Relaxed point defects in Nb2V2C3 (C2/m)

Each is one defect in a periodic cell, named by the atoms that it adds and removes. Nearby atoms may have rearranged, and its site needn't be the most stable one. Unless it was free, the lattice is the bulk crystal's, which may come from another functional.

One interstitial Br atom (BrC30Nb20V20), relaxed in r2SCAN with the lattice free:
71
Lattice="-3.7548 -7.7169 -5.1325 3.7548 -7.7169 5.1324 -10.3963 0 -0.0701" pbc="T T T"
Nb -10.392 -7.691 -4.453
C -11.892 -9.24 -3.873
C -6.715 -7.702 -3.877
C -11.888 -6.122 -3.887
V -7.926 -9.24 -3.404
V -2.661 -7.659 -3.353
V -7.914 -6.151 -3.367
Br -4.473 -9.241 -2.588
V -11.433 -3.076 -1.956
V -11.428 -12.329 -1.878
V -11.428 -6.151 -1.878
V -6.286 -10.821 -1.822
V -11.417 -9.24 -1.842
V -6.286 -7.659 -1.822
V -6.203 -4.605 -1.813
C -7.455 -12.358 -1.359
C -7.451 -9.24 -1.373
C -7.455 -6.122 -1.359
C -2.267 -4.617 -1.374
C -2.232 -10.779 -1.299
C -2.232 -7.702 -1.299
C -7.436 -3.077 -1.322
Nb -8.973 -13.867 -0.775
Nb -8.951 -10.789 -0.793
Nb -8.951 -7.691 -0.793
Nb -8.973 -4.614 -0.775
Nb -3.81 -3.089 -0.768
Nb -8.985 -1.523 -0.773
Nb -3.753 -12.314 -0.654
Nb -3.753 -6.167 -0.654
Nb -3.655 -9.24 -0.333
C -10.393 -12.337 -0.098
C -10.403 -9.24 -0.116
C -10.393 -6.144 -0.098
C -10.404 -3.068 -0.114
C -5.195 -13.861 -0.015
C -5.184 -10.785 0
C -5.184 -7.695 0.001
C -5.195 -4.62 -0.015
C -5.185 -1.523 0.003
Nb -1.537 -1.523 0.29
Nb -1.439 -13.884 0.611
Nb -1.439 -4.597 0.611
Nb -6.615 -12.331 0.662
Nb -1.382 -10.806 0.725
Nb -6.603 -9.24 0.66
Nb -1.382 -7.675 0.725
Nb -6.615 -6.15 0.662
Nb -6.637 -3.073 0.68
C -8.152 -10.794 1.208
C -8.152 -7.687 1.208
C -8.133 -4.642 1.245
C -2.925 -12.334 1.331
C -2.925 -6.147 1.331
C -2.96 -3.062 1.256
C -2.82 -9.24 1.523
V 1.026 -9.24 1.702
V 1.011 -12.322 1.77
V -4.155 -10.793 1.842
V -4.155 -7.688 1.843
V 1.011 -6.158 1.769
V -4.16 -4.612 1.765
V 1.094 -3.104 1.779
V -7.679 -7.688 3.177
V -2.448 -6.158 3.32
V -2.463 -9.24 3.387
C 1.383 -9.24 3.566
C -3.682 -7.687 3.811
C 1.488 -6.147 3.758
Nb -0.055 -7.675 4.364
C -6.649 -7.695 5.018
